Relaxed point defects in Bi2Si2O7 (C2/m)

Each is one defect in a periodic cell, named by the atoms that it adds and removes. Nearby atoms may have rearranged, and its site needn't be the most stable one. Unless it was free, the lattice is the bulk crystal's, which may come from another functional.

One interstitial Ag atom (AgBi16O56Si16, charge +1), loosely relaxed in r2SCAN:
89
Lattice="5.4396 0 9.297 7.0934 9.2706 0.015 -7.0934 9.2706 -0.015" pbc="T T T"
Bi -3.56 7.458 0.049
Bi -0.057 2.788 0.089
Bi -0.049 12.098 0.124
Bi 3.485 7.55 0.356
O 1.615 1.372 1.033
O -1.871 6.016 1.074
O 5.218 6.073 1.123
O 1.676 10.689 1.11
O 0.713 4.684 1.248
O 1.359 8.006 1.249
O -2.851 9.362 1.216
O -2.184 12.647 1.191
O 4.825 12.616 1.197
O 0.702 13.991 1.24
O 1.372 17.225 1.206
O 4.245 9.388 1.296
Si 1.148 0.11 1.941
Si -2.402 4.748 1.974
Si 4.714 4.777 1.99
Si 1.162 9.428 2.011
O 3.127 5.117 2.313
O -0.425 9.739 2.32
O 6.668 9.652 2.33
O 3.115 14.383 2.333
Si -2.014 9.431 2.624
Si 1.552 4.751 2.658
Si 5.095 9.381 2.707
Si 1.528 14.048 2.658
O 1.995 0.118 3.354
O -1.565 4.682 3.385
O 5.539 4.72 3.41
O -2.213 8.009 3.383
O 4.87 7.954 3.441
O 2.001 9.359 3.417
O 1.33 12.647 3.441
O 1.42 3.348 3.45
O -2.529 10.693 3.523
O 1.026 15.345 3.525
O 1.021 6.02 3.557
O 4.631 10.643 3.617
Bi 2.754 16.821 4.293
Bi -0.797 12.1 4.51
Bi 2.706 7.458 4.586
Bi 6.305 12.058 4.562
Bi -0.846 6.38 4.725
Bi 6.227 6.435 4.733
Bi 2.694 11.068 4.747
Bi 2.729 1.851 4.773
O 4.378 3.251 5.717
O 0.806 7.839 5.732
O 7.886 7.957 5.68
O 4.079 5.928 5.845
O 0.57 10.535 5.796
O 4.469 12.348 5.807
O 4.016 15.007 5.828
O 3.392 9.189 5.913
O 7.627 10.618 5.914
O -0.098 13.78 5.855
O 6.966 13.827 5.906
O 3.448 18.441 5.87
Si 3.881 4.521 6.623
Si 0.351 9.15 6.607
Si 7.405 9.194 6.653
Si 3.899 13.612 6.653
O 2.295 4.223 6.964
O -1.232 8.899 6.963
O 5.822 8.889 6.968
O 2.296 13.226 6.966
Ag 2.293 15.996 6.965
Si 4.24 9.148 7.324
Si 0.693 13.614 7.278
Si 7.802 13.794 7.322
Si 4.277 18.466 7.294
O 4.051 1.346 8.039
O 4.715 4.555 8.039
O 1.199 9.186 8.017
O 7.671 5.735 8.123
O 0.515 5.931 8.085
O 8.235 9.169 8.075
O 4.025 10.534 8.134
O 0.122 12.349 8.122
O 4.69 13.777 8.076
O 3.779 7.84 8.198
O 7.306 12.527 8.231
O 10.89 7.957 8.278
Bi 5.432 6.381 9.201
Bi 1.897 11.067 9.182
Bi 8.955 11.121 9.172
Bi 5.452 15.703 9.21

One interstitial Ag atom (AgBi16O56Si16, charge -1), loosely relaxed in r2SCAN:
89
Lattice="5.4396 0 9.297 7.0934 9.2706 0.015 -7.0934 9.2706 -0.015" pbc="T T T"
Bi -3.556 7.541 0.119
Bi -3.666 11.201 0.215
Bi 3.588 7.468 0.265
O -1.836 6.038 0.998
O 1.25 1.333 1.104
O -1.869 3.303 1.101
O 5.301 6.094 1.118
O 1.724 10.751 1.118
O -1.988 12.675 1.079
O 0.73 13.856 1.063
O 0.774 4.748 1.151
O 1.281 8.088 1.194
O 1.345 17.198 1.174
O -2.815 9.284 1.335
O 4.302 9.351 1.277
Si -2.243 4.698 1.852
Si -2.267 14.026 1.927
Si 8.135 9.29 2.027
Si 1.17 9.494 1.995
O 3.208 13.944 2.04
O 3.215 4.969 2.138
O -0.396 9.957 2.243
Si 1.611 13.819 2.45
Si 1.634 4.747 2.56
O 6.614 9.326 2.619
Si -1.906 9.484 2.686
Si 4.992 9.326 2.761
O -1.5 4.714 3.303
O -5.038 9.285 3.296
O 1.334 12.502 3.342
O 1.179 15.139 3.282
O 1.433 3.357 3.353
O 1.963 9.372 3.433
O -1.502 13.952 3.363
O 1.246 6.054 3.466
O 4.611 7.927 3.486
O -2.539 10.779 3.479
O -1.816 8.172 3.589
O 4.564 10.671 3.565
Bi 2.86 16.439 3.994
Bi -0.839 12.131 4.531
Bi 6.366 12.073 4.465
Bi -0.729 6.457 4.65
Bi 6.387 6.519 4.74
Bi 2.738 7.485 4.691
Bi 2.691 1.629 4.765
Bi 2.666 11.105 4.769
O 4.389 3.226 5.742
O 4.277 5.943 5.662
O 7.442 10.295 5.722
O 4.522 12.433 5.68
O 4.328 15.149 5.66
O -0.038 4.517 5.81
O 0.799 7.885 5.918
O -3.49 9.276 5.853
O 0.493 10.543 5.868
O -0.095 13.904 5.88
O 3.513 9.32 5.967
Ag 8.804 7.267 6.348
Si 3.973 4.596 6.521
Si 4.038 13.779 6.464
O 2.421 13.543 6.633
O 6.398 7.854 6.655
Si 0.319 9.199 6.754
O 2.382 4.453 6.874
Si 6.973 9.35 6.951
Si 0.779 4.535 7.228
O -1.238 8.9 7.206
Si 0.903 13.795 7.199
Si 4.243 18.451 7.346
Si 4.042 9.516 7.493
O 5.619 10.024 7.623
O 4.795 4.714 7.928
O 4.756 13.834 7.935
O 0.49 5.89 8.071
O 7.927 5.888 8.102
O 8.19 9.268 8.08
O 3.408 10.876 8.127
O 0.486 12.506 8.09
O 7.451 12.469 8.076
O 3.975 1.277 8.177
O 10.753 7.863 8.173
O 1.174 9.301 8.162
O 3.829 8.121 8.316
Bi 5.506 6.554 9.092
Bi 5.519 15.685 9.102
Bi 5.456 2.901 9.209
Bi 9.015 11.096 9.231
Bi 5.419 12.047 9.194

One interstitial Ag atom (AgBi16O56Si16, atomic moments summing to 0.8 μB), loosely relaxed in r2SCAN:
89
Lattice="5.4396 0 9.297 7.0934 9.2706 0.015 -7.0934 9.2706 -0.015" pbc="T T T"
Bi -3.522 7.544 0.005
Bi -3.682 11.182 0.193
Bi 3.592 7.473 0.263
O -1.835 6.076 0.999
O 1.28 1.277 1.139
O 5.289 6.109 1.111
O 1.694 10.698 1.136
O -2 12.684 1.084
O 0.729 13.899 1.089
O 0.739 4.786 1.182
O 1.344 8.017 1.193
O 5.197 12.614 1.189
O 1.417 17.138 1.176
O -2.85 9.253 1.312
O 4.295 9.316 1.282
Si -2.25 4.757 1.884
Si -2.295 14.041 1.91
Si 8.155 9.219 2.033
Si 1.178 9.419 1.997
O 3.188 5.01 2.132
O 3.201 14.073 2.099
O -0.401 9.8 2.259
Si 1.599 13.887 2.485
Si 1.615 4.785 2.581
O 6.62 9.202 2.589
Si -1.937 9.422 2.663
Si 5.003 9.267 2.756
O -1.507 4.8 3.336
O -5.065 9.228 3.345
O 1.338 12.538 3.331
O 1.417 3.384 3.355
O 5.541 4.694 3.371
O 1.978 9.321 3.435
O 1.168 15.191 3.355
O 1.209 6.075 3.51
O 4.586 7.873 3.484
O -2.514 10.722 3.472
O -1.949 8.076 3.55
O 4.604 10.612 3.566
Bi 2.91 16.482 3.969
Bi 6.363 12.094 4.441
Bi -0.805 12.125 4.513
Bi 2.718 1.678 4.748
Bi -0.746 6.439 4.73
Bi 6.242 6.479 4.664
Bi 2.693 7.507 4.724
Bi 2.706 11.114 4.723
O 4.401 3.211 5.723
O 4.293 5.933 5.726
O 7.549 10.515 5.742
O 4.498 12.438 5.671
O 4.255 15.15 5.71
O 0.525 10.608 5.826
O 7.043 13.769 5.826
O 0.786 7.949 5.913
O -3.589 9.258 5.869
O 3.501 9.35 5.948
O -0.108 13.873 5.857
O 6.755 7.95 6.361
Si 3.982 4.555 6.543
Ag 9 7.203 6.499
Si 3.999 13.754 6.495
Si 0.312 9.278 6.725
O 2.385 13.515 6.697
O 2.38 4.421 6.863
Si 7.085 9.448 6.875
O -1.256 9.021 7.139
Si 0.779 4.514 7.227
Si 0.836 13.745 7.207
Si 11.317 9.233 7.354
Si 4.076 9.524 7.462
O 5.665 9.971 7.532
O 4.754 13.814 7.949
O 4.782 4.636 7.966
O 0.48 5.89 8.031
O 7.837 5.84 8.101
O 1.161 9.356 8.136
O 8.232 9.352 8.069
O 0.404 12.456 8.096
O 7.448 12.472 8.11
O 3.948 1.34 8.154
O 10.792 7.907 8.184
O 3.467 10.866 8.157
O 3.854 8.119 8.255
Bi 5.528 6.484 9.125
Bi 5.532 15.68 9.106
Bi 5.394 12.056 9.221
Bi 5.411 2.859 9.269
Bi 8.98 11.115 9.268

One interstitial Mg atom (Bi16MgO56Si16, charge +2), loosely relaxed in r2SCAN:
89
Lattice="5.4396 0 9.297 7.0934 9.2706 0.015 -7.0934 9.2706 -0.015" pbc="T T T"
Bi -0.002 2.826 0.03
Bi 0.014 12.093 0.017
Bi -3.612 7.493 0.112
Bi 3.455 7.504 0.595
O 1.635 1.452 1.01
O 1.681 10.716 1.012
O -1.862 5.969 1.092
O 4.804 12.56 1.104
O 5.221 5.982 1.16
O -2.847 9.481 1.221
O -2.211 12.563 1.152
O 0.724 13.894 1.244
O 0.688 4.593 1.302
O 1.317 8.061 1.332
O 4.269 9.485 1.259
O 1.43 17.297 1.311
Si -2.383 4.66 1.947
Si 1.169 0.219 1.967
Si 4.71 4.672 1.995
Si 1.162 9.529 2.019
O 3.124 5.043 2.309
O 6.681 9.758 2.34
O -0.414 9.898 2.314
O 3.146 14.314 2.339
Si -1.99 9.534 2.616
Si 1.561 4.661 2.689
Si 5.096 9.494 2.687
Si 1.561 13.942 2.656
O -1.516 4.592 3.339
O 4.828 8.031 3.339
O -2.142 8.065 3.303
O 2.004 0.21 3.391
O 2.015 9.477 3.417
O -1.55 13.892 3.394
O 1.469 3.288 3.547
O 1.041 5.968 3.548
O 1.39 12.562 3.481
O 1.054 15.251 3.495
O -2.505 10.721 3.625
O 4.628 10.728 3.641
Bi 2.823 16.774 4.059
Bi 2.792 7.493 4.529
Bi -0.841 12.094 4.622
Bi 6.267 12.096 4.623
Bi -0.743 6.408 4.662
Bi 6.29 6.404 4.67
Bi 2.665 11.106 4.826
Bi 2.69 1.803 4.873
O 0.802 7.804 5.665
O 7.981 7.803 5.699
O 4.428 12.63 5.678
O 4.377 3.311 5.757
O 4.107 5.999 5.798
O 7.021 4.651 5.944
O 3.417 9.096 5.918
O 0.522 10.493 5.891
O 6.984 13.928 5.917
O 3.541 15.234 5.948
O 3.392 18.158 5.907
O 7.656 10.496 5.991
Si 3.89 4.613 6.615
Si 0.337 9.062 6.621
Si 3.795 13.777 6.632
Si 7.429 9.047 6.656
O 2.307 4.337 6.96
Mg 9.401 7.179 6.982
O -1.235 8.729 6.991
O 5.85 8.736 6.953
O 2.306 13.126 6.965
Si 4.276 9.065 7.317
Si 0.821 13.782 7.303
Si 7.821 13.884 7.332
Si 4.279 18.316 7.296
O 4.051 1.226 7.954
O 4.719 4.655 8.034
O 8.17 5.968 8.003
O 8.32 8.896 8.042
O 1.202 9.094 8.017
O 4.085 10.494 8.049
O 4.686 13.913 8.006
O 0.516 5.999 8.137
O 7.333 12.585 8.192
O 7.278 3.367 8.271
O 3.812 7.806 8.273
O 3.725 17.073 8.254
Bi 1.945 11.104 9.107
Bi 9.015 11.073 9.074
Bi 5.359 6.407 9.271
Bi 5.422 15.674 9.275

One interstitial Mg atom (Bi16MgO56Si16), loosely relaxed in r2SCAN:
89
Lattice="5.4396 0 9.297 7.0934 9.2706 0.015 -7.0934 9.2706 -0.015" pbc="T T T"
Bi 0.015 12.094 0.096
Bi -0.128 15.665 0.09
Bi 3.484 7.492 0.277
Bi 0.002 6.453 0.351
O 1.365 1.426 0.977
O 1.9 10.892 1.118
O -2.129 12.438 1.143
O 5.087 12.398 1.085
O 4.32 9.482 1.224
O 0.701 4.366 1.283
O -2.051 5.828 1.254
O 5.098 5.865 1.276
O 1.493 8.206 1.257
O 0.667 13.858 1.448
O -2.884 9.518 1.461
O 0.956 17.326 1.505
Si 1.312 9.64 1.978
O -0.277 10.104 1.99
Si 4.742 13.681 2.014
Si -2.398 13.765 2.05
Si 8.011 9.578 2.094
Bi -3.884 7.47 2.207
O 3.103 4.546 2.435
O 3.142 13.771 2.354
Si -1.697 9.6 2.613
Si 1.491 4.439 2.728
Si 4.925 9.594 2.74
O 6.534 9.96 2.681
Si 1.576 13.787 2.826
O -1.583 8.058 3.069
O 2.029 0.217 3.276
O 1.059 5.863 3.403
O 5.594 13.686 3.412
O -1.529 13.755 3.447
O 4.696 8.164 3.464
O 1.904 9.489 3.489
O 4.351 10.853 3.603
O 1.188 3.138 3.652
O 1.244 12.461 3.695
O 1.389 15.151 3.743
O -2.153 10.638 3.768
Bi 6.334 6.444 4.534
Bi 2.745 7.476 4.515
Bi -0.829 6.402 4.577
Bi 6.223 12.015 4.722
Bi 2.74 1.542 4.825
Bi -0.889 12.134 4.913
Bi 2.58 11.073 4.955
Mg 2.49 16.27 5.357
O 4.13 6.047 5.725
O 4.184 15.295 5.724
O 0.792 7.68 5.77
O 7.79 7.73 5.832
O 4.18 12.628 5.82
O 3.359 18.079 5.819
O 0.414 10.366 5.927
O 7.95 10.454 5.895
O 6.919 13.845 5.852
O 4.335 3.346 6.049
O 6.852 4.938 6.019
O 3.374 9.024 6.042
Si 3.863 13.987 6.636
Si 3.866 4.755 6.691
Si 0.248 8.951 6.656
Si 7.491 9.101 6.661
O 5.883 9.307 6.839
O 2.233 14.242 6.886
O 2.24 4.559 7.006
O -1.312 8.573 6.972
Si 4.183 18.146 7.235
Si 7.702 13.795 7.273
Si 7.755 4.863 7.385
Si 4.345 9.217 7.358
O 4.001 1.035 7.955
O 4.655 4.932 8.125
O 1.102 8.995 8.073
O 8.251 9.08 8.115
O 3.893 10.611 8.085
O 7.294 12.445 8.063
O 0.384 12.69 8.056
O 4.63 13.911 8.085
O 7.302 15.1 8.164
O 3.681 16.905 8.197
O 7.433 6.11 8.384
O 4.248 8.011 8.442
Bi 2.065 7.051 8.576
Bi 9.103 11.064 9.04
Bi 5.463 2.873 9.08
Bi 1.889 10.964 9.218

One interstitial Mg atom (Bi16MgO56Si16, charge +1, atomic moments summing to 0.8 μB), loosely relaxed in r2SCAN:
89
Lattice="5.4396 0 9.297 7.0934 9.2706 0.015 -7.0934 9.2706 -0.015" pbc="T T T"
Bi 0.02 2.897 0.027
Bi -0.129 6.447 0.012
Bi -3.678 7.493 0.134
Bi 0.014 12.035 0.07
Bi 3.453 7.465 0.371
O 1.612 1.49 1.029
O -1.926 5.972 1.107
O 1.776 10.738 1.082
O 5.182 5.994 1.161
O 4.95 12.54 1.16
O -2.22 12.577 1.175
O 0.684 13.87 1.234
O 1.211 17.358 1.157
O 0.651 4.669 1.343
O 1.28 8.078 1.283
O 4.27 9.403 1.255
O -2.838 9.461 1.253
Si 1.083 0.241 1.921
Si -2.363 4.635 1.975
Si 4.687 4.688 2.018
Si 1.194 9.524 2.012
O -0.374 10.001 2.229
O 3.104 5.044 2.339
O 3.122 14.136 2.314
O 6.637 9.843 2.381
Si -1.906 9.551 2.603
Si 1.517 13.875 2.642
Si 1.535 4.695 2.729
Si 5.06 9.479 2.696
O 1.983 0.12 3.307
O -1.909 8.095 3.321
O 5.538 4.634 3.418
O -1.558 4.654 3.396
O 4.878 8.05 3.435
O 1.974 9.428 3.446
O 1.072 15.23 3.45
O 1.423 3.305 3.543
O 1.301 12.526 3.491
Bi 2.934 16.654 3.498
O 1.031 5.987 3.615
O -2.474 10.707 3.611
O 4.549 10.731 3.603
Bi 2.761 7.475 4.537
Bi 6.315 12.062 4.575
Bi 6.313 6.455 4.688
Bi -0.857 12.117 4.654
Bi -0.8 6.422 4.754
Bi 2.675 11.08 4.84
Bi 2.709 1.673 4.85
O 0.823 7.811 5.732
O 4.334 3.275 5.808
O 4.105 5.984 5.791
O 7.882 7.851 5.752
O 4.494 12.445 5.752
O 7.034 4.664 5.948
O 3.395 9.115 5.945
O 0.482 10.505 5.927
O 6.954 13.857 5.936
O 3.835 15.116 5.929
O 7.616 10.528 5.951
O 3.426 18.303 5.961
Si 3.865 4.612 6.624
Si 3.889 13.664 6.634
Mg 2.493 16.455 6.569
Si 0.33 9.075 6.661
Si 7.387 9.1 6.682
O 2.342 13.102 6.864
O 2.285 4.362 6.995
O -1.235 8.704 7.038
O 5.812 8.827 7.045
Si 0.906 13.831 7.258
Si 4.291 18.36 7.349
Si 4.226 9.098 7.359
Si 7.788 13.836 7.351
O 8.376 6.045 7.82
O 4.697 4.692 8.04
O 4.129 1.209 8.131
O 0.44 5.951 8.148
O 1.184 9.142 8.059
O 8.278 9.062 8.076
O 4 10.517 8.099
O 4.675 13.774 8.07
O 7.333 12.531 8.221
O 3.661 17.057 8.184
O 7.37 3.531 8.347
O 3.771 7.827 8.307
Bi 9.043 11.057 9.124
Bi 1.935 11.133 9.15
Bi 5.374 15.637 9.226

One interstitial B atom (BBi16O56Si16, charge +1), loosely relaxed in r2SCAN:
89
Lattice="5.4396 0 9.297 7.0934 9.2706 0.015 -7.0934 9.2706 -0.015" pbc="T T T"
Bi 0.153 15.588 0.135
Bi -0.101 11.955 0.246
Bi -0.211 2.823 0.272
O 1.552 1.204 1.094
O -2.041 6.145 1.092
O 1.179 7.846 1.136
O 1.731 17.002 1.091
O 0.667 4.836 1.248
O 5.089 5.973 1.229
O 4.321 9.068 1.166
O -2.81 9.194 1.172
O 1.716 10.515 1.152
O -2.224 12.589 1.297
O 4.8 12.73 1.286
O 0.718 13.955 1.362
Si -5.856 9.089 1.846
Si -2.452 4.865 2.039
Si 1.153 9.215 1.964
Si 4.625 4.69 2.125
O 6.743 8.85 2.098
O -0.394 9.632 2.32
O 3.03 4.863 2.549
O 3.085 14.364 2.549
Si 5.184 9.052 2.572
Si -1.981 9.298 2.599
Si 1.39 4.835 2.706
Si 1.504 14.078 2.794
O 2.054 9.148 3.336
O -5.093 9.196 3.29
O 0.965 3.437 3.414
O -1.568 4.847 3.432
O 5.002 10.446 3.358
O -2.476 10.618 3.397
O 5.521 4.671 3.516
O 4.778 7.768 3.522
O -2.146 7.942 3.48
O 1.001 6.149 3.624
O 1.225 12.685 3.555
O 0.982 15.402 3.61
Bi 2.738 1.94 4.45
Bi 2.89 11.122 4.354
Bi 2.579 16.823 4.514
Bi -0.754 12.014 4.584
Bi 6.282 12.151 4.634
Bi 2.729 7.531 4.69
Bi -0.853 6.529 4.76
Bi 6.113 6.358 4.885
O 1.09 10.839 5.641
O 3.365 0.279 5.747
O 7.875 8.034 5.673
O 0.716 8.105 5.687
O 7.861 10.748 5.718
O 4.084 12.666 5.717
O 4.215 3.103 5.782
O 3.484 9.422 5.794
O 4.093 5.786 5.936
O -0.135 13.669 5.937
O 6.904 13.81 5.997
Si 0.504 9.538 6.429
O -1.101 9.947 6.368
Si 7.532 9.379 6.546
O 3.737 15.226 6.527
Si 3.795 4.39 6.711
O 5.923 9.357 6.84
Si -2.605 9.614 6.91
Si 3.69 13.595 6.959
O 2.2 4.259 7.089
Si 4.333 9.426 7.209
O 4.616 17.244 7.204
Si 7.634 4.355 7.438
O 2.158 13.313 7.415
Si 7.69 13.665 7.427
B 3.685 16.276 7.428
O 1.099 9.403 7.935
O 3.939 8.084 8.021
O 8.339 9.245 7.962
O 4.644 4.378 8.107
O 7.412 5.831 8.064
O 4.012 10.765 8.083
O 4.133 1.23 8.207
O 4.713 13.634 8.224
O 7.109 3.089 8.318
O 7.243 12.336 8.273
O 7.411 15.042 8.264
Bi 2.022 7.488 9.111
Bi 5.447 6.46 9.159
Bi 9.034 7.19 9.277
Bi 8.964 10.904 9.265
Bi 1.772 11.082 9.28

One interstitial B atom (BBi16O56Si16, charge -1), loosely relaxed in r2SCAN:
89
Lattice="5.4396 0 9.297 7.0934 9.2706 0.015 -7.0934 9.2706 -0.015" pbc="T T T"
Bi -3.629 11.072 0.038
Bi 0.018 15.62 0.006
Bi -0.143 2.852 0.256
Bi -0.039 11.987 0.286
O 1.549 1.203 1.115
O -2.037 6.136 1.09
O 4.383 9.059 1.108
O 1.753 10.454 1.095
O 0.683 4.895 1.216
O 5.094 5.974 1.217
O -2.784 9.177 1.221
O 1.731 17.039 1.171
O 1.028 7.823 1.251
O -2.19 12.599 1.255
O 4.912 12.717 1.321
O 0.649 14.007 1.314
Si -2.452 4.859 2.039
Si 1.136 9.236 1.98
Si 1.265 18.389 1.97
Si 4.637 4.689 2.098
O 6.761 8.88 2.194
O -0.382 9.787 2.322
O 3.048 14.256 2.427
O 3.041 4.842 2.502
Si 5.173 9.03 2.547
Si -1.947 9.344 2.632
Si 1.408 4.85 2.674
Si 1.463 14.05 2.742
O 0.948 3.428 3.303
O 1.995 0.07 3.409
O 2.042 9.179 3.352
O 4.92 10.406 3.353
O -2.503 10.677 3.37
O 1.18 12.599 3.411
O 5.496 4.627 3.501
O -1.616 4.897 3.46
O 4.755 7.745 3.489
O -1.953 8.025 3.564
O 1.038 6.113 3.653
O 0.949 15.281 3.671
Bi 2.705 1.954 4.424
Bi 2.884 11.126 4.359
Bi -0.795 12.012 4.584
Bi 6.272 12.159 4.57
Bi 2.755 7.512 4.707
Bi 6.161 6.35 4.834
Bi -0.838 6.538 4.809
Bi 2.613 16.826 4.847
O 7.659 8.123 5.581
O 0.745 8.134 5.707
O 7.791 10.8 5.724
O 1.134 10.859 5.688
O 3.422 0.392 5.751
O 4.282 3.155 5.781
O 3.491 9.424 5.816
O 4.205 12.512 5.786
O -0.095 13.655 5.897
O 4.059 5.828 5.967
O 6.944 13.732 5.973
O -1.058 9.996 6.396
O 4.061 15.122 6.352
Si 7.446 9.429 6.535
Si 0.535 9.56 6.459
Si 3.821 4.408 6.715
Si -2.558 9.61 6.922
Si 3.818 13.59 6.909
O 5.878 9.457 6.979
B 3.556 16.344 7.047
O 2.23 4.226 7.105
O 4.692 17.262 7.222
Si 4.271 9.455 7.269
O 2.246 13.421 7.298
Si 0.616 13.635 7.361
Si 7.712 13.653 7.418
O 8.368 9.274 7.882
O 7.439 5.837 7.994
O 1.115 9.405 7.969
O 4.673 4.41 8.113
O 3.885 8.102 8.064
O 4.178 1.244 8.216
O 3.929 10.777 8.159
O 7.397 15.056 8.192
O 7.209 3.122 8.297
O 7.28 12.351 8.307
O 4.747 13.625 8.251
Bi 9.114 7.15 9.016
Bi 5.43 6.498 9.141
Bi 1.932 7.469 9.178
Bi 9.029 10.866 9.259

One interstitial B atom (BBi16O56Si16, atomic moments summing to 0.7 μB), loosely relaxed in r2SCAN:
89
Lattice="5.4396 0 9.297 7.0934 9.2706 0.015 -7.0934 9.2706 -0.015" pbc="T T T"
Bi -3.657 11.066 0.058
Bi 0.086 15.609 0.061
Bi -0.179 2.832 0.264
Bi -0.084 11.981 0.279
O 1.514 1.164 1.136
O -2.064 6.141 1.104
O 1.178 7.808 1.147
O 4.344 9.032 1.128
O 1.742 16.989 1.129
O 0.66 4.867 1.238
O 5.076 5.981 1.187
O -2.815 9.143 1.209
O 1.728 10.475 1.16
O -2.189 12.604 1.276
O 4.88 12.721 1.321
O 0.661 13.993 1.348
Si 1.24 18.324 1.934
Si 1.16 9.179 1.971
Si 4.632 4.708 2.097
Si -2.46 4.86 2.054
O 6.744 8.771 2.165
O -0.394 9.58 2.326
O 3.034 4.852 2.503
O 3.053 14.272 2.489
Si 5.164 8.991 2.554
Si -1.981 9.266 2.631
Si 1.401 4.853 2.689
Si 1.468 14.064 2.779
O 4.969 10.382 3.349
O 0.961 3.448 3.37
O 2.053 9.131 3.352
O -2.477 10.621 3.367
O 1.991 18.497 3.379
O 5.504 4.666 3.497
O -1.602 4.879 3.464
O 4.726 7.721 3.51
O 1.176 12.634 3.479
O 1.02 6.143 3.635
O -2.121 7.95 3.571
O 0.971 15.336 3.672
Bi 2.895 11.109 4.346
Bi 2.736 1.948 4.417
Bi -0.771 12.014 4.586
Bi 6.278 12.149 4.595
Bi 2.719 7.511 4.731
Bi 2.547 16.839 4.735
Bi -0.856 6.523 4.808
Bi 6.11 6.347 4.858
O 7.684 8.13 5.626
O 0.708 8.138 5.715
O 7.845 10.812 5.721
O 1.107 10.857 5.652
O 3.381 0.353 5.755
O 4.22 3.12 5.773
O 3.471 9.443 5.812
O 4.151 12.535 5.768
O -0.132 13.65 5.924
O 4.081 5.794 5.958
O 6.913 13.749 5.995
O -1.085 10.012 6.399
O 4.016 15.141 6.389
Si 7.457 9.458 6.548
Si 0.51 9.572 6.455
Si 3.802 4.386 6.716
Si -2.584 9.613 6.917
O 5.874 9.555 6.93
Si 3.782 13.583 6.924
O 2.211 4.252 7.11
B 3.633 16.307 7.145
O 4.692 17.252 7.183
Si 4.275 9.486 7.253
O 2.214 13.44 7.327
Si 0.584 13.635 7.388
Si 7.696 13.648 7.432
O 8.331 9.277 7.923
O 7.4 5.84 8.024
O 3.933 8.116 8.037
O 1.108 9.43 7.959
O 4.663 4.38 8.108
O 4.142 1.222 8.222
O 3.897 10.791 8.161
O 4.736 13.613 8.247
O 7.392 15.045 8.225
O 7.191 3.113 8.321
O 7.267 12.339 8.312
Bi 5.43 6.471 9.15
Bi 9.091 7.171 9.059
Bi 1.978 7.467 9.13
Bi 8.991 10.877 9.293

One interstitial B atom (BBi16O56Si16, charge +2, atomic moments summing to 0.7 μB), loosely relaxed in r2SCAN:
89
Lattice="5.4396 0 9.297 7.0934 9.2706 0.015 -7.0934 9.2706 -0.015" pbc="T T T"
Bi -3.552 11.059 0.023
Bi -3.569 7.459 0.068
Bi 3.624 11.13 0.16
Bi -0.036 12.053 0.155
Bi 0.079 2.871 0.259
Bi 3.44 7.26 0.332
O -1.951 6.028 0.98
O 1.642 1.276 1.148
O 5.249 6.112 1.071
O 1.735 10.561 1.105
O 1.279 17.136 1.101
O 0.714 4.917 1.247
O 1.36 7.902 1.18
O 0.653 14.071 1.16
O -2.812 9.203 1.288
O 4.254 9.183 1.29
O -2.118 12.693 1.28
O 5.107 12.609 1.377
Si -2.37 4.792 1.97
Si 4.764 4.85 2.002
Si 8.206 9.234 1.972
Si 1.199 9.304 1.995
O 3.162 5.277 2.198
O 3.087 14.082 2.193
O -0.374 9.703 2.263
O 6.651 9.535 2.388
Si 1.588 4.921 2.627
Si 1.49 13.96 2.577
Si 5.072 9.243 2.718
Si -1.924 9.347 2.659
O 1.461 3.451 3.278
O 1.172 12.533 3.261
O -1.621 4.929 3.412
O 2.004 9.222 3.424
O 1.987 18.44 3.354
O 5.515 4.834 3.462
O 4.858 7.865 3.549
O -2.506 10.631 3.496
O 4.566 10.564 3.544
O 1.125 6.109 3.636
O -1.978 8.025 3.584
O 1.085 15.205 3.555
Bi 2.931 16.507 4.043
Bi 6.202 12.154 4.367
Bi 2.656 1.855 4.482
Bi -0.808 12.063 4.531
Bi 2.725 7.463 4.704
Bi 2.697 11.053 4.665
Bi 6.242 6.368 4.81
Bi -0.819 6.423 4.895
O 7.389 10.632 5.609
O 4.3 3.124 5.729
O 4.397 12.398 5.675
O 0.486 10.591 5.794
O 4.258 5.834 5.88
O 0.86 7.914 5.869
O 3.417 9.332 5.924
O -0.115 13.747 5.911
O 7.002 13.672 5.878
O 4.211 15.097 5.871
O 8.287 8.136 6.14
O 10.323 9.573 6.178
Si 3.92 4.43 6.642
Si 7.287 9.409 6.616
Si 3.937 13.686 6.599
Si 0.342 9.232 6.658
B 9.351 8.702 6.945
O -1.284 8.89 6.942
O 2.34 13.425 6.905
O 2.319 4.289 6.992
O 5.818 8.951 7.071
Si 0.772 13.721 7.304
Si 7.799 13.664 7.312
Si 4.335 0.081 7.394
Si 4.197 9.248 7.357
O 10.365 8.056 7.805
O 8.415 9.535 7.864
O 4.744 13.672 8.038
O 4.75 4.449 8.064
O 0.395 5.806 8.065
O 7.649 5.86 8.101
O 3.71 7.915 8.149
O 1.13 9.325 8.083
O 4.025 10.619 8.191
O 7.387 12.381 8.246
O 0.316 12.456 8.243
O 4.256 1.254 8.456
Bi 5.412 6.409 9.068
Bi 5.522 15.628 9.051
